Relaxed structures: amorphous Zr44Ti24Si17Y15 oxide

A learned potential made each cell by melting and quenching, and DFT then relaxed it at 0 K.

A cell of the glass, with its volume free (O67Si6Ti8Y6Zr15), relaxed in r2SCAN+rVV10:
102
Lattice="10.7795 0 0 0 10.7795 0 0 0 10.7795" pbc="T T T"
Zr 4.058 7.292 0.123
O 3.934 9.419 0.099
Zr 8.643 10.536 0.14
Zr 1.773 9.732 0.225
Si 5.223 10.417 0.172
O 0.172 2.088 0.356
Zr 3.399 3.959 0.455
Zr 7.274 7.604 0.477
O 1.351 4.575 0.656
O 10.584 9.804 0.747
O 2.174 7.821 0.931
Si 8.381 4.963 0.985
O 7.366 3.712 1.093
O 2.281 0.349 1.421
Zr 0.692 6.435 1.415
O 4.984 2.906 1.45
O 5.538 7.804 1.46
O 8.135 9.059 1.632
O 9.844 4.746 1.677
O 3.996 5.68 1.749
O 5.411 10.751 1.769
O 9 0.709 1.943
Zr 0.464 3.082 1.91
O 7.742 6.163 1.949
Zr 3.787 1.249 2.327
O 2.484 2.935 2.28
O 10.083 7.446 2.502
Zr 9.928 9.531 2.836
O 1.827 6.095 3.12
Si 3.43 5.993 3.292
Y 5.298 9.033 3.275
Si 8.688 1.458 3.359
Y 6.042 3.8 3.422
O 7.265 2.094 3.624
O 9.968 2.479 3.585
O 0.893 9.638 3.679
O 3.639 10.439 3.682
Zr 8.587 6.721 3.869
O 4.224 7.218 4.014
O 4.401 2.175 4.115
O 3.924 4.716 4.234
O 6.976 8.02 4.294
O 8.978 0.172 4.355
O 7.226 5.375 4.429
O 9.38 8.534 4.744
O 1.794 1.647 4.765
O 6.153 10.501 4.876
Ti 2.923 3.173 4.998
Zr 2.162 10.448 4.996
O 10.209 6.137 5.072
O 1.211 4.035 5.191
Zr 7.767 9.557 5.568
Zr 5.293 1.312 5.79
Y 10.605 2.203 5.847
O 5.951 3.364 5.845
Y 5.795 6.467 5.802
Si 0.37 5.171 5.984
O 2.19 8.822 6.242
Y 0.161 8.045 6.281
O 0.235 10.689 6.399
O 3.666 0.179 6.503
O 3.524 2.768 6.6
O 1.393 6.212 6.723
O 10.088 4.254 6.82
O 7.442 7.969 6.825
O 8.661 1.966 6.88
O 4.904 8.161 6.935
O 4.317 5.276 7.325
O 6.921 5.265 7.385
O 7.337 10.471 7.437
Ti 5.744 3.86 7.614
Ti 3.493 9.05 7.602
O 5.769 1.751 7.748
O 9.627 6.685 8.013
O 0.754 1.907 8.062
Ti 0.275 0.07 8.205
Ti 7.777 1.403 8.245
Ti 2.797 5.807 8.192
Zr 8.731 4.842 8.343
Zr 6.4 8.799 8.358
O 10.763 8.889 8.385
Y 3.598 1.392 8.577
O 1.685 4.449 8.554
O 4.733 10.021 8.6
O 2.94 7.704 8.779
O 7.299 3.297 8.854
O 9.421 0.379 9.043
O 1.965 10.498 9.058
Si 9.914 7.751 9.201
Ti 0.772 3.135 9.526
O 4.967 3.569 9.619
O 9.885 3.826 9.569
O 5.836 7.335 9.714
O 8.52 8.501 9.688
O 3.456 5.598 9.991
O 2.541 2.525 10.138
O 7.504 1.358 10.331
O 8.195 5.759 10.336
O 4.9 1.124 10.403
O 10.712 7.114 10.425
O 6.614 9.741 10.411
Ti 6.23 2.69 10.637

A cell of the glass, with its volume free (O64Si6Ti8Y4Zr15), relaxed in r2SCAN+rVV10:
97
Lattice="10.5817 0 0 0 10.5817 0 0 0 10.5817" pbc="T T T"
O 0.597 5.63 0.438
O 2.54 7.602 0.412
O 2.621 3.737 0.644
Zr 9.127 4.651 0.552
O 5.47 8.221 0.766
O 10.575 3.252 0.901
O 8.612 6.695 0.882
O 4.651 0.789 0.967
Zr 1.242 9.172 1.046
O 7.042 4.113 1.104
Si 1.209 4.245 1.145
O 9.58 9.166 1.235
O 8.463 1.68 1.768
Zr 4.181 2.877 1.809
Zr 6.067 6.072 1.852
O 7.135 9.841 1.865
O 4.346 5.031 2.101
Zr 4.946 9.705 2.142
O 2.947 9.294 2.306
Ti 8.638 0.009 2.42
O 2.569 1.934 2.461
Ti 9.362 7.669 2.456
O 9.032 4.432 2.57
Y 2.783 6.701 2.57
O 0.49 0.108 2.743
O 1.381 4.792 2.707
O 0.744 7.929 2.73
Zr 7.551 2.918 3.074
O 7.562 7.178 3.068
O 4.908 7.558 3.098
O 5.597 2.204 3.202
Si 1.303 1.403 3.264
O 6.587 4.852 3.478
O 0.262 2.56 3.724
O 9.868 6.297 3.767
O 9.154 9.142 3.845
Ti 10.494 4.325 3.854
O 7.838 0.808 4.109
Ti 8.099 5.733 4.073
O 5.179 10.047 4.173
O 1.932 0.891 4.724
O 8.648 3.799 4.701
O 3.087 6.686 4.724
Y 0.758 9.247 4.673
O 3.229 3.434 4.904
Zr 4.699 8.109 5.022
Zr 5.728 1.237 5.199
Ti 8.106 9.916 5.408
O 6.285 3.16 5.635
O 0.361 4.815 5.624
Si 2.72 2.062 5.65
O 6.871 8.469 5.687
O 8.078 5.866 5.884
Zr 3.666 5.116 6.021
O 3.174 9.11 6.073
O 4.029 1.307 6.215
O 5.186 6.496 6.224
O 0.346 7.694 6.256
O 9.674 9.95 6.322
Ti 7.64 4.001 6.394
O 7.077 0.444 6.515
Si 0.567 6.143 6.566
O 1.597 2.529 6.686
O 8.89 2.884 7.082
O 2.101 5.861 7.096
Zr 7.002 7.053 7.229
Zr 0.186 3.483 7.628
O 4.106 4.062 7.71
Si 2.997 9.353 7.675
O 6.918 5.047 7.856
O 10.37 5.667 7.933
O 1.597 10.241 7.912
Ti 10.064 8.888 8.083
O 8.613 7.799 8.202
O 2.919 7.895 8.395
O 6.286 2.312 8.526
O 4.191 10.042 8.519
Y 8.276 1.318 8.585
O 0.125 1.742 8.746
O 6.02 7.976 8.688
O 1.443 4.163 9.048
Si 1.486 0.902 9.067
O 2.866 1.794 9.06
O 9.287 10.048 9.143
Ti 3.209 3.733 9.26
Zr 1.541 6.396 9.295
Zr 5.035 1 9.518
O 0.459 8.138 9.462
O 8.48 3.585 9.579
Zr 6.46 4.058 9.595
O 3.422 5.642 9.61
O 6.769 0.067 9.738
Zr 4.452 7.402 9.795
Y 7.674 8.753 10.267
O 4.774 3.08 10.373
O 5.86 5.912 10.36
O 1.45 0.176 10.498

A cell of the glass, with its volume free (O65Si5Ti8Y6Zr15), relaxed in r2SCAN+rVV10:
99
Lattice="10.7988 0 0 0 10.7988 0 0 0 10.7988" pbc="T T T"
Y 3.547 4.365 0.139
O 9.923 5.844 0.101
Ti 5.538 1.441 0.288
O 1.169 4.333 0.442
Si 0.136 8.872 0.415
Zr 8.637 0.643 0.477
O 5.881 5.159 0.532
O 4.525 2.631 0.937
O 1.579 9.6 0.86
O 4.475 10.73 0.9
O 1.391 1.406 0.989
O 9.646 2.655 0.97
O 4.017 7.891 1.315
Zr 5.713 9.091 1.33
O 7.796 9.656 1.458
O 1.603 6.894 1.596
O 6.91 1.124 1.792
O 10.24 8.276 1.772
Zr 10.686 5.864 1.917
O 6.775 7.401 2.049
O 3.79 5.312 2.115
O 9.852 0.602 2.196
Ti 5.59 5.846 2.208
Si 9.969 2.296 2.555
Zr 8.415 8.256 2.83
O 10.395 3.973 2.891
Y 1.244 10.727 2.928
O 9.08 6.313 3.08
Zr 2.875 6.886 3.178
Si 7.155 1.448 3.355
O 8.542 2.416 3.429
O 5.467 9.709 3.377
O 2.709 3.257 3.56
O 6.333 4.982 3.619
O 4.847 7.007 3.625
O 0.266 1.921 3.819
O 2.531 8.887 3.775
O 3.119 0.588 3.933
O 6.084 2.385 3.997
O 1.333 5.595 3.954
Ti 1.166 3.681 4.121
O 7.721 0.289 4.356
Y 8.398 4.575 4.354
Ti 4.03 9.908 4.424
O 0.074 10.329 4.826
Y 4.209 2.385 4.855
O 8.127 8.532 4.853
Zr 9.528 1.085 5.348
Zr 5.562 6.124 5.309
O 3.192 6.614 5.474
O 0.302 7.615 5.466
O 5.112 0.274 5.7
O 9.976 5.288 5.727
O 7.428 5.996 5.795
O 5.309 8.254 5.829
Zr 6.809 9.775 5.876
O 9.033 2.948 6.047
O 1.149 3.635 5.976
O 4.749 4.308 6.131
Zr 1.257 5.918 6.176
Zr 1.031 9.254 6.263
O 3.128 9.575 6.367
Y 9.08 7.275 6.574
O 8.395 0.115 6.767
O 3.405 2.015 6.888
Ti 3.695 7.726 6.892
O 0.04 1.116 7.024
Ti 9.721 4.193 7.308
O 1.992 7.554 7.44
Zr 4.061 0.251 7.629
Si 4.197 4.754 7.631
O 4.751 6.338 7.568
O 10.436 9.081 7.631
Zr 1.611 2.386 7.744
O 2.567 4.691 7.741
O 10.702 6.01 7.821
O 7.672 8.453 7.792
O 5.801 9.993 7.858
O 8.318 4.732 8.175
O 2.104 0.341 8.426
Zr 9.658 10.728 8.407
O 0.165 3.67 8.741
O 4.901 4.084 8.924
Si 6.856 9.312 8.912
O 7.807 10.553 9.445
O 4.541 1.038 9.464
O 10.104 1.426 9.714
O 2.237 2.463 9.73
Zr 0.711 5.77 9.654
O 3.291 9.223 9.656
Y 6.95 4.2 9.766
O 2.757 6.262 9.991
O 0.737 7.824 10.126
O 6.149 8.648 10.172
O 7.155 2.144 10.36
Zr 2.764 0.377 10.457
O 9.966 9.888 10.459
Ti 0.516 2.619 10.668
Ti 2.719 7.927 10.774

A cell of the glass, with its volume free (O66Si6Ti9Y4Zr15), relaxed in r2SCAN+rVV10:
100
Lattice="10.9423 0 0 0 10.9423 0 0 0 10.9423" pbc="T T T"
Ti 3.228 1.134 0.093
O 3.93 5.392 0.144
O 7.188 6.515 0.316
Ti 10.183 3.913 0.363
O 10.109 5.856 0.54
O 9.762 2.116 0.574
O 3.248 8.022 0.596
Si 5.918 10.302 0.981
O 8.461 4.193 1.213
Si 3.478 6.508 1.184
Zr 7.648 2.29 1.259
O 4.544 0.005 1.486
O 7.232 0.218 1.482
O 3.462 2.349 1.487
Ti 8.322 6.036 1.475
Ti 0.255 7.129 1.505
O 0.507 3.709 1.612
O 6.389 8.851 1.605
O 1.925 6.109 1.683
Ti 8.429 9.477 1.9
O 1.339 0.3 2.003
O 5.958 3.135 2.038
Zr 2.879 9.705 1.992
O 9.315 7.755 2.072
Zr 0.032 1.731 2.292
O 4.591 6.604 2.317
O 1.076 8.621 2.274
O 9.789 10.454 2.381
Si 4.432 2.98 2.584
O 8.964 2.024 2.946
O 3.492 4.257 3.173
O 7.507 6.181 3.227
O 10.798 6.212 3.196
Zr 1.358 4.755 3.279
Zr 5.735 7.737 3.438
O 4.218 9.034 3.417
Ti 0.451 9.964 3.525
O 7.839 8.753 3.838
O 0.994 2.854 3.921
O 2.155 10.273 4.049
O 4.649 2.271 4.065
Ti 9.3 7.393 4.18
O 10.821 0.713 4.285
O 10.652 8.685 4.596
O 5.308 6.02 4.779
O 7.153 0.417 4.88
Zr 8.923 1.438 4.851
O 7.673 3.018 5.109
Zr 7.133 5.017 5.05
O 1.937 5.24 5.15
O 9.098 5.849 5.164
Zr 3.743 4.128 5.283
O 5.676 8.532 5.499
Zr 5.886 1.863 5.668
Y 3.487 9.681 5.661
Zr 1.115 1.645 5.792
O 2.861 2.5 6.023
O 5.585 3.825 6.026
Zr 7.436 9.601 5.977
O 10.175 2.556 6.078
O 8.876 8.218 6.177
O 3.132 7.667 6.252
O 9.246 10.731 6.28
O 4.901 0.26 6.386
O 1.137 10.551 6.465
Zr 5.103 6.943 6.72
O 7.045 6.095 6.761
Ti 10.605 9.506 6.816
O 3.785 5.337 7.022
Zr 1.788 6.321 7.003
O 0.323 7.716 7.127
O 10.894 4.984 7.281
Y 9.184 6.431 7.351
Ti 10.198 3.414 7.722
O 6.532 1.758 7.754
O 0.797 2.167 7.884
O 6.733 9.488 7.872
O 8.426 3.659 8.208
O 3.67 9.691 8.151
Zr 5.202 10.906 8.442
O 5.223 6.947 8.746
O 10.481 9.688 8.712
Si 6.984 2.963 8.797
O 2.659 3.766 8.924
O 5.847 4.086 8.943
O 2.408 6.599 8.874
Zr 4.144 5.112 9.164
O 8.915 7.602 9.154
Si 1.425 2.843 9.255
O 0.026 3.72 9.581
Y 2.253 8.7 9.556
O 4.334 1.334 9.674
Y 6.802 8.099 9.802
Si 9.854 8.729 9.891
O 7.302 2.298 10.238
O 5.867 10.054 10.319
O 1.608 1.83 10.458
O 0.214 8.16 10.706
O 8.739 9.344 10.937
O 2.612 10.346 10.922

A cell of the glass, with its volume free (O67Si6Ti8Y6Zr15), relaxed in r2SCAN+rVV10:
102
Lattice="11.0449 0 0 0 11.0449 0 0 0 11.0449" pbc="T T T"
Si 3.129 3.066 0.097
Zr 6.455 3.982 0.187
O 0.654 5.889 0.175
Ti 0.379 7.742 0.482
O 2.14 7.841 0.507
O 4.47 6.525 0.612
O 6.574 10.811 0.562
O 7.705 2.375 0.699
O 7.189 5.739 0.794
O 4.517 3.436 0.892
O 2.876 10.614 1.042
O 9.586 7.243 1.106
Y 3.951 8.657 1.283
O 2.067 3.281 1.366
Zr 0.194 2.368 1.475
Y 2.461 5.714 1.64
Si 6.131 11.028 2.1
O 4.816 1.014 2.188
O 9.829 3.713 2.227
O 0.431 8.418 2.393
O 1.313 0.91 2.647
O 9.924 1.213 2.594
O 6.56 3.854 2.558
O 5.675 9.549 2.637
Zr 8.251 2.406 2.735
Ti 3.055 0.384 2.791
Y 6.964 6.118 2.893
Ti 9.916 7.425 2.926
O 0.485 5.795 3.016
O 3.022 7.321 3.034
O 7.187 0.719 3.053
Zr 4.744 3.042 3.19
O 3.845 4.781 3.363
O 8.446 8.374 3.437
O 3.293 9.84 3.543
O 8.944 5.844 3.619
Ti 10.403 4.699 3.823
O 3.337 1.779 4.066
O 5.547 7.126 4.226
Zr 1.665 8.311 4.239
Zr 0.112 0.932 4.329
O 0.258 3.018 4.292
Zr 5.108 9.088 4.644
O 8.212 3.03 4.686
O 10.622 7.934 4.815
Zr 3.749 6.145 4.987
O 1.115 10.243 4.97
O 5.574 2.837 5.097
O 9.584 11.038 5.106
O 1.805 6.583 5.344
Zr 9.017 9.212 5.266
O 3.572 8.29 5.567
O 6.994 9.471 5.628
O 4.941 0.014 5.711
O 10.581 5.022 5.72
Si 7.066 2.718 5.789
O 2.821 3.798 5.973
O 1.276 1.494 6.094
Zr 3.541 1.669 6.196
Zr 0.885 3.608 6.289
O 7.228 1.228 6.421
O 4.602 5.664 6.678
Ti 6.338 10.744 6.816
Y 0.08 6.869 6.896
Ti 1.241 10.528 6.857
O 7.22 3.716 7.091
O 1.326 8.736 7.226
O 9.509 8.696 7.216
O 2.94 10.942 7.182
O 5.424 9.051 7.655
O 4.119 2.622 7.789
O 1.557 5.202 7.791
Zr 3.635 4.595 8.008
O 10.858 10.98 8.044
O 0.301 2.992 8.154
Y 3.291 8.814 8.32
Si 7.557 3.335 8.623
O 6.725 10.861 8.698
O 8.721 2.193 8.775
O 10.19 5.979 8.817
Ti 9.721 9.516 8.942
O 3.624 6.715 9.05
Zr 10.584 1.534 9.313
Ti 6.207 9.022 9.292
O 6.395 2.545 9.504
Zr 0.484 4.716 9.546
O 7.865 4.567 9.611
O 8.145 8.761 9.562
O 2.203 10.242 9.554
O 5.137 4.805 9.702
O 6.263 7.126 9.665
O 10.818 8.53 9.944
O 2.586 4.123 10.034
O 9.296 0.039 10.069
Si 4.849 6.378 10.064
Zr 7.475 0.916 10.241
Y 8.468 6.622 10.223
O 4.704 9.122 10.244
O 3.196 1.581 10.528
Si 2.267 0.235 10.726
O 10.694 3.151 10.687
O 0.764 0.895 10.986

A cell of the glass, with its volume free (O64Si6Ti8Y4Zr15), relaxed in r2SCAN+rVV10:
97
Lattice="10.6818 0 0 0 10.6818 0 0 0 10.6818" pbc="T T T"
O 9.041 4.367 0.081
Si 8.731 8.202 0.438
O 5.962 10.637 0.416
O 4.371 2.029 0.622
O 0.847 9.606 0.601
O 7.286 7.422 0.671
Zr 0.439 1.081 0.929
O 7.445 2.588 0.983
O 0.381 3.22 0.963
O 8.62 9.729 0.965
O 9.821 7.211 1.113
Zr 2.996 6.126 1.167
O 5.065 5.996 1.27
Si 4.87 0.68 1.405
Y 5.438 3.501 1.845
Zr 7.723 0.557 2.024
Zr 9.303 3.701 1.999
O 2.923 8.028 2.038
O 9.438 1.623 2.186
O 3.743 10.503 2.178
O 7.331 4.871 2.356
Ti 1.527 9.233 2.369
O 5.878 1.31 2.543
O 1.238 0.492 2.675
O 2.344 5.009 2.691
Zr 6.394 6.893 2.704
Si 9.925 6.959 2.708
O 6.103 8.808 2.907
O 10.101 5.391 2.956
O 3.535 2.708 3.125
O 0.326 8.097 3.141
O 8.505 7.591 3.294
Zr 4.228 8.899 3.688
Si 2.587 3.85 3.801
O 4.536 6.862 3.861
O 8.051 10.549 3.896
Si 7.188 4.468 3.971
Zr 2.696 0.993 4.128
O 5.743 3.786 4.088
O 2.271 9.553 4.096
O 8.429 3.484 4.214
O 1.52 2.815 4.512
O 7.042 5.984 4.55
Ti 8.353 8.959 4.636
O 4.665 10.675 4.641
O 3.27 4.613 5.101
O 1.469 6.734 5.18
Ti 3.281 6.514 5.414
O 9.778 9.06 5.738
O 1.443 0.594 5.771
O 3.591 8.38 5.752
O 3.768 1.754 6.018
O 7.32 8.261 5.979
Si 5.038 0.69 6.073
O 6.322 1.678 6.227
O 10.544 3.829 6.218
Y 1.318 9.128 6.191
Y 4.897 3.624 6.293
Y 8.326 2.865 6.376
Ti 0.827 2.232 6.462
Ti 6.964 6.274 6.496
O 9.096 6.327 6.472
Zr 0.313 5.771 6.644
O 5.132 6.455 6.613
O 6.9 4.456 6.665
O 9.817 1.372 6.874
O 5.109 10.126 7.15
O 2.716 6.438 7.267
Zr 8.942 8.212 7.566
O 0.283 7.592 7.683
Zr 4.249 8.184 7.763
O 1.412 2.502 8.127
O 3.642 4.033 8.095
O 7.956 9.981 8.13
O 7.36 6.816 8.293
O 2.501 9.001 8.33
O 10.601 9.978 8.304
Ti 9.324 0.562 8.448
O 8.967 3.601 8.469
O 0.875 5.065 8.569
O 4.708 1.39 8.744
Ti 2.764 5.435 8.858
O 7.493 1.598 8.984
Zr 6.126 10.68 8.99
O 5.647 8.63 9.19
O 4.196 6.618 9.359
Zr 3.303 2.465 9.538
Zr 0.924 8.485 9.531
Zr 10.633 3.553 9.594
O 9.356 8.147 9.628
O 9.914 1.522 9.927
Ti 7.668 3.28 9.903
O 6.293 4.466 9.902
Zr 6.127 6.542 9.889
O 1.821 6.854 10.336
O 1.944 1.366 10.412
O 2.97 4.42 10.537
